Relaxed structures: MgS/Zn0.25Mg0.75S0.75Te0.25 on GaAs(001)

Each layer is strained to the substrate's lattice, and an alloy is one quasirandom cell.

Bulk Zn0.25Mg0.75S0.75Te0.25, strained in its (001) plane (12 Mg, 12 S, 4 Te and 4 Zn atoms), relaxed in r2SCAN+rVV10:
32
Lattice="7.9917 0 0 0 7.9917 0 0 0 11.8197" pbc="T T T"
Mg 4.135 7.982 0.435
Mg 7.827 7.94 0.489
Mg 4.015 4.024 0.685
Mg 7.987 4.014 0.75
S 2.059 3.977 2.149
S 5.954 3.998 2.132
Te 2.016 7.963 2.102
S 5.952 7.98 2.067
Mg 5.851 1.985 3.528
Mg 5.826 5.995 3.518
Mg 2.175 2.115 3.746
Mg 2.198 5.824 3.737
Te 7.947 5.922 5.206
S 4.086 1.975 5.268
Te 7.945 2.086 5.275
S 4.087 6 5.252
Zn 4.127 7.969 6.576
Mg 4.025 4.007 6.73
Mg 7.767 7.964 6.897
Zn 7.978 4.044 6.982
S 1.997 4.059 8.208
S 5.996 4.062 8.212
Te 2.105 7.97 8.222
S 5.828 7.944 8.281
Mg 5.991 2.055 9.595
Zn 5.967 5.956 9.576
Zn 2.019 5.863 9.708
Mg 1.998 2.197 9.767
S 7.947 5.907 10.94
S 4.042 5.913 10.956
S 4.052 2.09 11.051
S 7.936 2.057 11.074

A superlattice of the two layers (44 Mg, 41 S, 7 Te and 4 Zn atoms), relaxed in r2SCAN:
96
Lattice="7.9917 0 0 0 7.9917 0 0 0 34.6391" pbc="T T T"
Mg 3.997 0.003 0.595
Mg 4.035 3.985 0.64
Mg 0.001 0.004 0.965
Mg 7.971 3.996 0.989
S 2.098 0 2.178
S 5.897 -0.001 2.187
S 2.096 3.992 2.176
S 5.905 3.991 2.236
Mg 2.048 1.996 3.577
Mg 5.951 1.983 3.598
Mg 2.049 5.992 3.574
Mg 5.949 6.004 3.595
S 0.009 1.994 4.932
S 0.009 5.993 4.929
S 3.993 1.994 5.029
S 3.993 5.993 5.029
Mg 0.004 3.994 6.339
Mg 0.005 7.989 6.34
Mg 3.998 3.994 6.403
Mg 3.997 7.99 6.403
S 1.984 3.994 7.768
S 6.014 3.994 7.768
S 1.984 7.989 7.762
S 6.014 7.989 7.763
Mg 1.997 1.991 9.154
Mg 6.002 1.993 9.16
Mg 1.997 5.996 9.153
Mg 6.001 5.994 9.159
S 0.008 1.986 10.552
S 3.995 1.985 10.55
S 0.008 6.001 10.55
S 3.995 6.001 10.55
Mg 0.022 3.994 11.918
Mg 3.982 3.993 11.929
Mg 0.008 7.988 11.953
Mg 3.997 7.989 11.966
S 1.994 3.994 13.343
S 6.006 3.994 13.275
S 1.993 7.987 13.368
S 6.009 7.987 13.356
Mg 6.024 2.036 14.695
Mg 6.021 5.95 14.699
Mg 1.98 2.003 14.751
Mg 1.982 5.983 14.755
S 4.028 2.037 16.07
S 4.028 5.952 16.083
S 7.972 2.045 16.159
S 7.971 5.937 16.165
Mg 4.147 0.005 17.386
Mg 4.001 3.989 17.534
Mg 7.839 7.988 17.475
Mg 0.02 3.987 17.675
Te 2.039 0.006 19.041
S 5.952 0.01 19.003
S 2.084 3.975 19.041
S 5.939 3.983 18.994
Mg 5.847 2.004 20.43
Mg 5.842 5.986 20.387
Mg 2.217 5.824 20.608
Mg 2.203 2.152 20.656
Te 7.953 2.08 22.141
Te 7.961 5.911 22.061
S 4.101 5.995 22.111
S 4.099 1.992 22.16
Zn 4.122 7.965 23.425
Mg 4.025 4.022 23.593
Mg 7.772 7.952 23.747
Zn 7.976 4.037 23.837
S 1.996 4.051 25.055
S 5.993 4.059 25.057
S 5.828 7.934 25.115
Te 2.102 7.974 25.07
Mg 5.973 2.042 26.408
Zn 5.964 5.953 26.413
Zn 2.01 5.86 26.538
Mg 1.987 2.199 26.616
S 4.037 5.902 27.775
S 7.937 5.926 27.766
S 4.05 2.082 27.872
S 7.912 2.063 27.887
Mg 4.128 7.967 29.053
Mg 7.823 7.96 29.129
Mg 4.023 4.019 29.309
Mg 7.948 4.026 29.359
S 2.029 3.995 30.711
Te 2.018 7.962 30.706
S 5.937 7.976 30.675
S 5.946 4.013 30.775
Mg 5.826 1.97 32.119
Mg 5.82 6.022 32.15
Mg 2.157 2.152 32.29
Mg 2.163 5.806 32.318
S 4.038 2.016 33.803
Te 7.942 2.01 33.815
S 4.037 5.965 33.828
Te 7.944 5.985 33.829
